Relaxed structures: Fm-3m Pt(100) on P-6m2 TaN(10-10)

9 cells of Pt(100) on 8 of TaN(10-10), with [01-1] along [1-213]; the film is strained by −0.7% and −2.4% in the plane and +2.5% along its normal. The learned potential PET-MAD placed the film on the substrate, for up to three pairs of terminations. DFT then relaxed up to 6 Å on each side of the interface, with the rest of the substrate held and the rest of the film rigid, and the same atoms of each slab alone.

The interface (N40Pt54Ta40), relaxed in r2SCAN+rVV10:
134
Lattice="5.7615 5.861 0 -5.7615 5.861 0 0 0 35.84" pbc="T T F"
Ta 0.001 0.002 6.501
Ta -2.88 2.932 6.501
Ta 0.001 2.932 6.501
Ta 2.881 2.932 6.501
Ta -2.88 5.863 6.501
Ta 0.001 5.863 6.501
Ta 2.881 5.863 6.501
Ta 0.001 8.793 6.501
N -1.442 1.467 7.336
N 1.439 1.467 7.336
N -4.322 4.397 7.336
N -1.442 4.397 7.336
N 1.439 4.397 7.336
N 4.32 4.397 7.336
N -1.442 7.328 7.336
N 1.439 7.328 7.336
Ta 0.002 1.466 9.019
Ta -2.879 4.396 9.019
Ta 0.002 4.396 9.019
Ta 2.883 4.396 9.019
Ta -2.879 7.326 9.019
Ta 0.002 7.326 9.019
Ta 2.883 7.326 9.019
Ta 0.002 10.257 9.019
N -1.443 2.929 9.87
N 1.438 2.929 9.87
N -4.324 5.86 9.87
N -1.443 5.86 9.87
N 1.438 5.86 9.87
N 4.319 5.86 9.87
N -1.443 8.79 9.87
N 1.438 8.79 9.87
Ta 0 0 11.553
Ta -2.881 2.93 11.553
Ta 0 2.93 11.553
Ta 2.881 2.93 11.553
Ta -2.881 5.861 11.553
Ta 0 5.861 11.553
Ta 2.881 5.861 11.553
Ta 0 8.791 11.553
N -1.44 1.465 12.399
N 1.44 1.465 12.399
N -4.321 4.396 12.399
N -1.44 4.396 12.399
N 1.44 4.396 12.399
N 4.321 4.396 12.399
N -1.44 7.326 12.399
N 1.44 7.326 12.399
Ta 0 1.453 14.098
Ta -2.884 4.396 14.083
Ta -0.001 4.396 14.076
Ta 2.882 4.396 14.101
Ta -2.881 7.332 14.093
Ta 0 7.339 14.098
Ta 2.88 7.321 14.093
Ta -0.001 10.257 14.125
N -1.441 2.916 14.9
N 1.441 2.927 14.93
N -1.441 5.876 14.9
N 1.441 5.865 14.93
N -4.323 5.864 14.953
N 4.322 5.86 14.962
N -1.44 8.793 14.962
N 1.438 8.789 14.953
Ta -2.871 2.938 16.637
Ta -0.014 2.941 16.616
Ta -2.871 5.853 16.637
Ta -0.014 5.851 16.616
Ta 0.007 0.015 16.745
Ta 2.872 2.932 16.671
Ta 2.872 5.86 16.671
Ta 0.007 8.777 16.745
N -1.444 4.396 17.106
N -1.448 1.508 17.291
N 1.46 1.513 17.326
N -4.286 4.396 17.297
N 1.379 4.396 17.255
N 4.302 4.396 17.322
N -1.448 7.284 17.291
N 1.46 7.279 17.327
Pt 0.388 4.394 19.142
Pt -1.597 2.352 19.19
Pt -3.639 4.397 19.239
Pt -1.594 6.44 19.189
Pt 2.018 2.184 19.286
Pt 3.817 4.399 19.308
Pt 2.012 6.609 19.286
Pt 0.099 0.277 19.542
Pt 0.097 8.518 19.543
Pt -1.629 4.398 21.049
Pt 2.014 4.402 21.337
Pt 0.146 2.414 21.395
Pt -3.633 6.221 21.418
Pt 0.143 6.386 21.397
Pt 3.856 6.366 21.392
Pt -1.908 8.295 21.391
Pt 2.128 8.437 21.418
Pt 0.068 10.26 21.556
Pt 0.086 0.494 23.426
Pt 2.011 2.412 23.416
Pt -1.785 2.476 23.399
Pt 0.114 4.4 23.372
Pt 3.878 4.401 23.445
Pt -1.786 6.325 23.4
Pt 2.011 6.389 23.417
Pt 0.085 8.307 23.426
Pt -3.695 4.399 23.453
Pt 0.099 2.446 25.428
Pt -1.821 4.4 25.428
Pt 2.019 4.4 25.428
Pt -3.742 6.353 25.428
Pt 0.099 6.353 25.428
Pt 3.94 6.354 25.428
Pt -1.822 8.307 25.428
Pt 2.019 8.307 25.428
Pt 0.099 10.261 25.428
Pt 0.099 0.491 27.436
Pt -1.822 2.444 27.436
Pt 2.019 2.444 27.436
Pt -3.742 4.398 27.436
Pt 0.099 4.398 27.436
Pt 3.94 4.398 27.436
Pt -1.822 6.352 27.436
Pt 2.019 6.352 27.436
Pt 0.099 8.305 27.436
Pt 0.098 2.444 29.394
Pt -1.823 4.398 29.394
Pt 2.018 4.398 29.394
Pt -3.743 6.351 29.394
Pt 0.098 6.351 29.394
Pt 3.939 6.351 29.394
Pt -1.823 8.305 29.394
Pt 2.018 8.305 29.394
Pt 0.098 10.259 29.394

The strained slab of Fm-3m Pt(100) alone (Pt54), relaxed in r2SCAN+rVV10:
54
Lattice="5.7615 5.861 0 -5.7615 5.861 0 0 0 23.04" pbc="T T F"
Pt 0.098 0.499 6.538
Pt -1.823 2.452 6.538
Pt 2.018 2.453 6.538
Pt -3.743 4.406 6.538
Pt 0.098 4.406 6.538
Pt 3.938 4.407 6.538
Pt -1.822 6.36 6.538
Pt 2.018 6.36 6.538
Pt 0.098 8.314 6.538
Pt 0.098 2.453 8.515
Pt -1.822 4.406 8.515
Pt 2.018 4.407 8.515
Pt -3.743 6.36 8.515
Pt 0.098 6.36 8.515
Pt 3.939 6.36 8.515
Pt -1.822 8.314 8.515
Pt 2.019 8.314 8.515
Pt 0.098 10.268 8.515
Pt 0.098 0.499 10.515
Pt -1.822 2.453 10.515
Pt 2.019 2.453 10.515
Pt -3.743 4.407 10.515
Pt 0.098 4.407 10.515
Pt 3.939 4.407 10.515
Pt -1.822 6.36 10.515
Pt 2.019 6.36 10.515
Pt 0.098 8.314 10.515
Pt 0.098 2.453 12.52
Pt -1.822 4.407 12.52
Pt 2.019 4.407 12.52
Pt -3.743 6.36 12.52
Pt 0.098 6.36 12.52
Pt 3.939 6.36 12.52
Pt -1.822 8.314 12.52
Pt 2.019 8.314 12.52
Pt 0.098 10.268 12.52
Pt 0.098 0.498 14.528
Pt -1.822 2.451 14.528
Pt 2.019 2.451 14.528
Pt -3.743 4.405 14.528
Pt 0.098 4.405 14.528
Pt 3.939 4.405 14.528
Pt -1.822 6.359 14.528
Pt 2.019 6.359 14.528
Pt 0.098 8.312 14.528
Pt 0.097 2.451 16.486
Pt -1.823 4.404 16.486
Pt 2.018 4.404 16.486
Pt -3.744 6.358 16.486
Pt 0.097 6.358 16.486
Pt 3.938 6.358 16.486
Pt -1.823 8.312 16.486
Pt 2.018 8.312 16.486
Pt 0.097 10.266 16.486
